Relaxed structures from a DFT study of CH4 adsorbed on Si-terminated CoSi2(111)

They can include metastable forms and reference structures, such as a clean host or a free molecule. Learned potentials proposed many of the starting structures, and made any amorphous part.

A slab (CCo36H4Si72), relaxed in rev-vdW-DF2 with the first 54 atoms held:
113
Lattice="11.3475 0 0 -5.6737 9.8272 0 0 0 27.5" pbc="T T F"
Si 0 2.184 6
Si 3.783 2.184 6
Si 7.565 2.184 6
Si -1.891 5.46 6
Si 1.891 5.46 6
Si 5.674 5.46 6
Si -3.782 8.735 6
Si 0 8.735 6
Si 3.783 8.735 6
Co 1.891 1.092 6.772
Co 5.674 1.092 6.772
Co 9.456 1.092 6.772
Co 0 4.368 6.772
Co 3.783 4.368 6.772
Co 7.565 4.368 6.772
Co -1.891 7.643 6.772
Co 1.891 7.643 6.772
Co 5.674 7.643 6.772
Si 0 0 7.544
Si 3.783 0 7.544
Si 7.565 0 7.544
Si -1.891 3.276 7.544
Si 1.891 3.276 7.544
Si 5.674 3.276 7.544
Si -3.783 6.552 7.544
Si 0 6.552 7.544
Si 3.783 6.552 7.544
Si 1.891 1.092 9.088
Si 5.674 1.092 9.088
Si 9.456 1.092 9.088
Si 0 4.368 9.088
Si 3.783 4.368 9.088
Si 7.565 4.368 9.088
Si -1.891 7.643 9.088
Si 1.891 7.643 9.088
Si 5.674 7.643 9.088
Co 0 0 9.861
Co 3.783 0 9.861
Co 7.565 0 9.861
Co -1.891 3.276 9.861
Co 1.891 3.276 9.861
Co 5.674 3.276 9.861
Co -3.783 6.552 9.861
Co 0 6.552 9.861
Co 3.783 6.552 9.861
Si 0 2.184 10.633
Si 3.783 2.184 10.633
Si 7.565 2.184 10.633
Si -1.891 5.46 10.633
Si 1.891 5.46 10.633
Si 5.674 5.46 10.633
Si -3.782 8.735 10.633
Si 0 8.735 10.633
Si 3.783 8.735 10.633
Si -1.855 3.255 12.193
Si 1.928 3.255 12.193
Si 5.71 3.255 12.193
Si -3.747 6.531 12.193
Si 0.036 6.531 12.193
Si 3.819 6.531 12.193
Si -5.638 9.806 12.193
Si -1.855 9.806 12.193
Si 1.927 9.806 12.193
Co 0.033 2.165 12.938
Co 3.816 2.165 12.938
Co 7.598 2.165 12.938
Co -1.859 5.441 12.938
Co 1.924 5.441 12.938
Co 5.707 5.441 12.938
Co -3.749 8.716 12.938
Co 0.033 8.716 12.938
Co 3.815 8.716 12.938
Si 1.919 1.076 13.711
Si 5.701 1.076 13.713
Si 9.484 1.076 13.712
Si 0.028 4.352 13.711
Si 3.81 4.352 13.713
Si 7.593 4.352 13.713
Si -1.864 7.627 13.713
Si 1.919 7.628 13.713
Si 5.701 7.627 13.713
Si 0.029 2.167 15.256
Si 3.812 2.167 15.255
Si 7.593 2.167 15.255
Si -1.863 5.443 15.255
Si 1.92 5.444 15.255
Si 5.703 5.443 15.256
Si -3.753 8.718 15.255
Si 0.029 8.719 15.257
Si 3.811 8.718 15.255
Co 1.919 1.076 16.013
Co 5.701 1.076 16.016
Co 9.483 1.076 16.014
Co 0.027 4.352 16.013
Co 3.81 4.352 16.016
Co 7.592 4.352 16.016
Co -1.864 7.628 16.016
Co 1.919 7.628 16.017
Co 5.701 7.627 16.016
Si -1.869 3.263 16.693
Si 1.913 3.263 16.691
Si 5.696 3.263 16.696
Si -3.76 6.539 16.696
Si 0.022 6.538 16.696
Si 3.804 6.539 16.696
Si -5.652 9.814 16.693
Si -1.87 9.815 16.695
Si 1.914 9.815 16.696
H -0.734 1.748 19.727
H 1.054 1.736 19.822
H 0.166 3.291 19.853
C 0.143 2.24 20.168
H 0.084 2.184 21.261

A slab (CCo36H4Si72), relaxed in rev-vdW-DF2 with the first 54 atoms held:
113
Lattice="11.3475 0 0 -5.6737 9.8272 0 0 0 27.5" pbc="T T F"
Si 0 2.184 6
Si 3.783 2.184 6
Si 7.565 2.184 6
Si -1.891 5.46 6
Si 1.891 5.46 6
Si 5.674 5.46 6
Si -3.782 8.735 6
Si 0 8.735 6
Si 3.783 8.735 6
Co 1.891 1.092 6.772
Co 5.674 1.092 6.772
Co 9.456 1.092 6.772
Co 0 4.368 6.772
Co 3.783 4.368 6.772
Co 7.565 4.368 6.772
Co -1.891 7.643 6.772
Co 1.891 7.643 6.772
Co 5.674 7.643 6.772
Si 0 0 7.544
Si 3.783 0 7.544
Si 7.565 0 7.544
Si -1.891 3.276 7.544
Si 1.891 3.276 7.544
Si 5.674 3.276 7.544
Si -3.783 6.552 7.544
Si 0 6.552 7.544
Si 3.783 6.552 7.544
Si 1.891 1.092 9.088
Si 5.674 1.092 9.088
Si 9.456 1.092 9.088
Si 0 4.368 9.088
Si 3.783 4.368 9.088
Si 7.565 4.368 9.088
Si -1.891 7.643 9.088
Si 1.891 7.643 9.088
Si 5.674 7.643 9.088
Co 0 0 9.861
Co 3.783 0 9.861
Co 7.565 0 9.861
Co -1.891 3.276 9.861
Co 1.891 3.276 9.861
Co 5.674 3.276 9.861
Co -3.783 6.552 9.861
Co 0 6.552 9.861
Co 3.783 6.552 9.861
Si 0 2.184 10.633
Si 3.783 2.184 10.633
Si 7.565 2.184 10.633
Si -1.891 5.46 10.633
Si 1.891 5.46 10.633
Si 5.674 5.46 10.633
Si -3.782 8.735 10.633
Si 0 8.735 10.633
Si 3.783 8.735 10.633
Si -1.856 3.255 12.193
Si 1.927 3.255 12.193
Si 5.71 3.255 12.193
Si -3.747 6.531 12.193
Si 0.036 6.531 12.193
Si 3.819 6.531 12.193
Si -5.638 9.806 12.193
Si -1.855 9.806 12.193
Si 1.927 9.806 12.193
Co 0.033 2.165 12.938
Co 3.816 2.165 12.938
Co 7.597 2.165 12.938
Co -1.859 5.441 12.938
Co 1.924 5.441 12.938
Co 5.706 5.441 12.938
Co -3.75 8.716 12.938
Co 0.033 8.716 12.938
Co 3.815 8.716 12.938
Si 1.919 1.076 13.712
Si 5.701 1.076 13.713
Si 9.483 1.076 13.712
Si 0.027 4.352 13.712
Si 3.81 4.352 13.713
Si 7.592 4.352 13.713
Si -1.864 7.628 13.713
Si 1.919 7.628 13.713
Si 5.701 7.628 13.713
Si 0.029 2.167 15.256
Si 3.812 2.167 15.255
Si 7.593 2.167 15.255
Si -1.863 5.444 15.255
Si 1.92 5.444 15.255
Si 5.702 5.443 15.256
Si -3.753 8.718 15.255
Si 0.029 8.719 15.257
Si 3.811 8.718 15.255
Co 1.919 1.076 16.013
Co 5.701 1.076 16.016
Co 9.483 1.076 16.013
Co 0.027 4.352 16.013
Co 3.81 4.352 16.016
Co 7.592 4.352 16.016
Co -1.864 7.628 16.016
Co 1.918 7.628 16.017
Co 5.701 7.628 16.016
Si -1.87 3.263 16.692
Si 1.913 3.263 16.692
Si 5.695 3.263 16.696
Si -3.761 6.539 16.696
Si 0.022 6.538 16.696
Si 3.804 6.539 16.696
Si -5.652 9.815 16.692
Si -1.87 9.815 16.696
Si 1.914 9.815 16.696
H -0.855 1.674 19.791
H 0.935 1.676 19.776
H 0.039 3.225 19.811
C 0.043 2.185 20.16
H 0.052 2.166 21.256

A slab (CCo36H4Si72), relaxed in rev-vdW-DF2 with the first 54 atoms held:
113
Lattice="11.3475 0 0 -5.6737 9.8272 0 0 0 27.5" pbc="T T F"
Si 0 2.184 6
Si 3.783 2.184 6
Si 7.565 2.184 6
Si -1.891 5.46 6
Si 1.891 5.46 6
Si 5.674 5.46 6
Si -3.782 8.735 6
Si 0 8.735 6
Si 3.783 8.735 6
Co 1.891 1.092 6.772
Co 5.674 1.092 6.772
Co 9.456 1.092 6.772
Co 0 4.368 6.772
Co 3.783 4.368 6.772
Co 7.565 4.368 6.772
Co -1.891 7.643 6.772
Co 1.891 7.643 6.772
Co 5.674 7.643 6.772
Si 0 0 7.544
Si 3.783 0 7.544
Si 7.565 0 7.544
Si -1.891 3.276 7.544
Si 1.891 3.276 7.544
Si 5.674 3.276 7.544
Si -3.783 6.552 7.544
Si 0 6.552 7.544
Si 3.783 6.552 7.544
Si 1.891 1.092 9.088
Si 5.674 1.092 9.088
Si 9.456 1.092 9.088
Si 0 4.368 9.088
Si 3.783 4.368 9.088
Si 7.565 4.368 9.088
Si -1.891 7.643 9.088
Si 1.891 7.643 9.088
Si 5.674 7.643 9.088
Co 0 0 9.861
Co 3.783 0 9.861
Co 7.565 0 9.861
Co -1.891 3.276 9.861
Co 1.891 3.276 9.861
Co 5.674 3.276 9.861
Co -3.783 6.552 9.861
Co 0 6.552 9.861
Co 3.783 6.552 9.861
Si 0 2.184 10.633
Si 3.783 2.184 10.633
Si 7.565 2.184 10.633
Si -1.891 5.46 10.633
Si 1.891 5.46 10.633
Si 5.674 5.46 10.633
Si -3.782 8.735 10.633
Si 0 8.735 10.633
Si 3.783 8.735 10.633
Si -1.856 3.255 12.193
Si 1.927 3.256 12.193
Si 5.71 3.256 12.193
Si -3.747 6.53 12.193
Si 0.036 6.531 12.193
Si 3.818 6.531 12.193
Si -5.638 9.806 12.193
Si -1.855 9.806 12.193
Si 1.927 9.807 12.193
Co 0.032 2.166 12.937
Co 3.816 2.166 12.937
Co 7.598 2.165 12.938
Co -1.859 5.441 12.938
Co 1.924 5.441 12.938
Co 5.707 5.441 12.938
Co -3.75 8.715 12.937
Co 0.033 8.716 12.938
Co 3.815 8.716 12.938
Si 1.919 1.076 13.707
Si 5.702 1.076 13.713
Si 9.483 1.076 13.713
Si 0.027 4.352 13.713
Si 3.81 4.352 13.713
Si 7.593 4.352 13.714
Si -1.863 7.627 13.713
Si 1.919 7.628 13.714
Si 5.701 7.627 13.713
Si 0.028 2.168 15.255
Si 3.812 2.168 15.255
Si 7.594 2.168 15.256
Si -1.863 5.443 15.256
Si 1.92 5.444 15.256
Si 5.703 5.443 15.256
Si -3.754 8.718 15.255
Si 0.029 8.719 15.256
Si 3.811 8.719 15.256
Co 1.918 1.076 16.004
Co 5.701 1.077 16.016
Co 9.483 1.077 16.016
Co 0.027 4.352 16.016
Co 3.81 4.352 16.016
Co 7.592 4.352 16.017
Co -1.864 7.627 16.016
Co 1.919 7.628 16.017
Co 5.701 7.627 16.017
Si -1.869 3.263 16.697
Si 1.913 3.263 16.69
Si 5.696 3.263 16.697
Si -3.761 6.539 16.697
Si 0.022 6.539 16.696
Si 3.804 6.539 16.696
Si -5.651 9.815 16.691
Si -1.87 9.815 16.69
Si 1.913 9.815 16.696
H 1.12 1.688 19.843
H 2.91 1.683 19.809
H 2.01 0.136 19.852
C 2.021 1.175 20.203
H 2.041 1.194 21.299

A slab (CCo36H4Si72), relaxed in rev-vdW-DF2 with the first 54 atoms held:
113
Lattice="11.3475 0 0 -5.6737 9.8272 0 0 0 27.5" pbc="T T F"
Si 0 2.184 6
Si 3.783 2.184 6
Si 7.565 2.184 6
Si -1.891 5.46 6
Si 1.891 5.46 6
Si 5.674 5.46 6
Si -3.782 8.735 6
Si 0 8.735 6
Si 3.783 8.735 6
Co 1.891 1.092 6.772
Co 5.674 1.092 6.772
Co 9.456 1.092 6.772
Co 0 4.368 6.772
Co 3.783 4.368 6.772
Co 7.565 4.368 6.772
Co -1.891 7.643 6.772
Co 1.891 7.643 6.772
Co 5.674 7.643 6.772
Si 0 0 7.544
Si 3.783 0 7.544
Si 7.565 0 7.544
Si -1.891 3.276 7.544
Si 1.891 3.276 7.544
Si 5.674 3.276 7.544
Si -3.783 6.552 7.544
Si 0 6.552 7.544
Si 3.783 6.552 7.544
Si 1.891 1.092 9.088
Si 5.674 1.092 9.088
Si 9.456 1.092 9.088
Si 0 4.368 9.088
Si 3.783 4.368 9.088
Si 7.565 4.368 9.088
Si -1.891 7.643 9.088
Si 1.891 7.643 9.088
Si 5.674 7.643 9.088
Co 0 0 9.861
Co 3.783 0 9.861
Co 7.565 0 9.861
Co -1.891 3.276 9.861
Co 1.891 3.276 9.861
Co 5.674 3.276 9.861
Co -3.783 6.552 9.861
Co 0 6.552 9.861
Co 3.783 6.552 9.861
Si 0 2.184 10.633
Si 3.783 2.184 10.633
Si 7.565 2.184 10.633
Si -1.891 5.46 10.633
Si 1.891 5.46 10.633
Si 5.674 5.46 10.633
Si -3.782 8.735 10.633
Si 0 8.735 10.633
Si 3.783 8.735 10.633
Si -1.855 3.255 12.193
Si 1.927 3.255 12.193
Si 5.709 3.255 12.193
Si -3.747 6.531 12.193
Si 0.036 6.531 12.193
Si 3.818 6.531 12.193
Si -5.638 9.806 12.193
Si -1.855 9.807 12.193
Si 1.927 9.806 12.193
Co 0.033 2.164 12.938
Co 3.815 2.165 12.938
Co 7.597 2.164 12.937
Co -1.859 5.441 12.938
Co 1.924 5.441 12.938
Co 5.706 5.441 12.937
Co -3.75 8.717 12.938
Co 0.033 8.717 12.938
Co 3.815 8.716 12.938
Si 1.919 1.076 13.713
Si 5.701 1.076 13.714
Si 9.484 1.076 13.713
Si 0.028 4.352 13.711
Si 3.81 4.352 13.713
Si 7.592 4.352 13.711
Si -1.864 7.628 13.712
Si 1.919 7.628 13.713
Si 5.701 7.628 13.713
Si 0.029 2.167 15.255
Si 3.811 2.167 15.257
Si 7.593 2.167 15.255
Si -1.863 5.443 15.256
Si 1.921 5.443 15.255
Si 5.702 5.443 15.255
Si -3.754 8.719 15.256
Si 0.029 8.719 15.256
Si 3.811 8.719 15.256
Co 1.918 1.076 16.017
Co 5.701 1.076 16.017
Co 9.483 1.076 16.016
Co 0.027 4.352 16.012
Co 3.809 4.352 16.016
Co 7.592 4.352 16.012
Co -1.864 7.628 16.015
Co 1.918 7.628 16.016
Co 5.7 7.628 16.016
Si -1.87 3.263 16.69
Si 1.912 3.264 16.695
Si 5.696 3.264 16.695
Si -3.761 6.539 16.693
Si 0.022 6.539 16.693
Si 3.804 6.539 16.696
Si -5.652 9.815 16.696
Si -1.87 9.814 16.696
Si 1.913 9.815 16.696
H -1.899 5.962 19.506
H 8.602 4.445 19.938
H -0.955 4.511 19.962
C -1.875 5.077 20.154
H -1.901 5.391 21.204

A slab (CCo36H4Si72), relaxed in rev-vdW-DF2 with the first 54 atoms held:
113
Lattice="11.3475 0 0 -5.6737 9.8272 0 0 0 27.5" pbc="T T F"
Si 0 2.184 6
Si 3.783 2.184 6
Si 7.565 2.184 6
Si -1.891 5.46 6
Si 1.891 5.46 6
Si 5.674 5.46 6
Si -3.782 8.735 6
Si 0 8.735 6
Si 3.783 8.735 6
Co 1.891 1.092 6.772
Co 5.674 1.092 6.772
Co 9.456 1.092 6.772
Co 0 4.368 6.772
Co 3.783 4.368 6.772
Co 7.565 4.368 6.772
Co -1.891 7.643 6.772
Co 1.891 7.643 6.772
Co 5.674 7.643 6.772
Si 0 0 7.544
Si 3.783 0 7.544
Si 7.565 0 7.544
Si -1.891 3.276 7.544
Si 1.891 3.276 7.544
Si 5.674 3.276 7.544
Si -3.783 6.552 7.544
Si 0 6.552 7.544
Si 3.783 6.552 7.544
Si 1.891 1.092 9.088
Si 5.674 1.092 9.088
Si 9.456 1.092 9.088
Si 0 4.368 9.088
Si 3.783 4.368 9.088
Si 7.565 4.368 9.088
Si -1.891 7.643 9.088
Si 1.891 7.643 9.088
Si 5.674 7.643 9.088
Co 0 0 9.861
Co 3.783 0 9.861
Co 7.565 0 9.861
Co -1.891 3.276 9.861
Co 1.891 3.276 9.861
Co 5.674 3.276 9.861
Co -3.783 6.552 9.861
Co 0 6.552 9.861
Co 3.783 6.552 9.861
Si 0 2.184 10.633
Si 3.783 2.184 10.633
Si 7.565 2.184 10.633
Si -1.891 5.46 10.633
Si 1.891 5.46 10.633
Si 5.674 5.46 10.633
Si -3.782 8.735 10.633
Si 0 8.735 10.633
Si 3.783 8.735 10.633
Si -1.856 3.255 12.193
Si 1.926 3.255 12.193
Si 5.709 3.255 12.193
Si -3.747 6.53 12.193
Si 0.035 6.53 12.193
Si 3.818 6.531 12.193
Si -5.639 9.806 12.193
Si -1.856 9.806 12.193
Si 1.927 9.806 12.193
Co 0.031 2.165 12.937
Co 3.815 2.165 12.937
Co 7.597 2.165 12.938
Co -1.859 5.44 12.938
Co 1.923 5.441 12.937
Co 5.706 5.441 12.938
Co -3.75 8.715 12.937
Co 0.032 8.716 12.938
Co 3.815 8.716 12.938
Si 1.918 1.076 13.71
Si 5.701 1.076 13.713
Si 9.483 1.076 13.713
Si 0.027 4.351 13.713
Si 3.809 4.352 13.712
Si 7.592 4.351 13.714
Si -1.864 7.627 13.713
Si 1.918 7.627 13.713
Si 5.7 7.627 13.713
Si 0.027 2.167 15.255
Si 3.811 2.167 15.256
Si 7.593 2.167 15.256
Si -1.864 5.442 15.256
Si 1.919 5.443 15.255
Si 5.702 5.442 15.256
Si -3.755 8.717 15.255
Si 0.028 8.718 15.256
Si 3.81 8.718 15.257
Co 1.917 1.075 16.01
Co 5.7 1.076 16.016
Co 9.482 1.076 16.016
Co 0.026 4.351 16.016
Co 3.809 4.351 16.014
Co 7.591 4.351 16.016
Co -1.865 7.627 16.016
Co 1.917 7.627 16.017
Co 5.7 7.627 16.016
Si -1.87 3.262 16.696
Si 1.912 3.262 16.689
Si 5.694 3.263 16.696
Si -3.762 6.538 16.696
Si 0.021 6.538 16.696
Si 3.803 6.537 16.696
Si -5.652 9.815 16.695
Si -1.871 9.813 16.691
Si 1.911 9.814 16.696
H 3.925 1.968 19.459
H 2.317 1.33 19.924
H 2.661 3.082 20.064
C 3.087 2.075 20.159
H 3.445 1.925 21.184
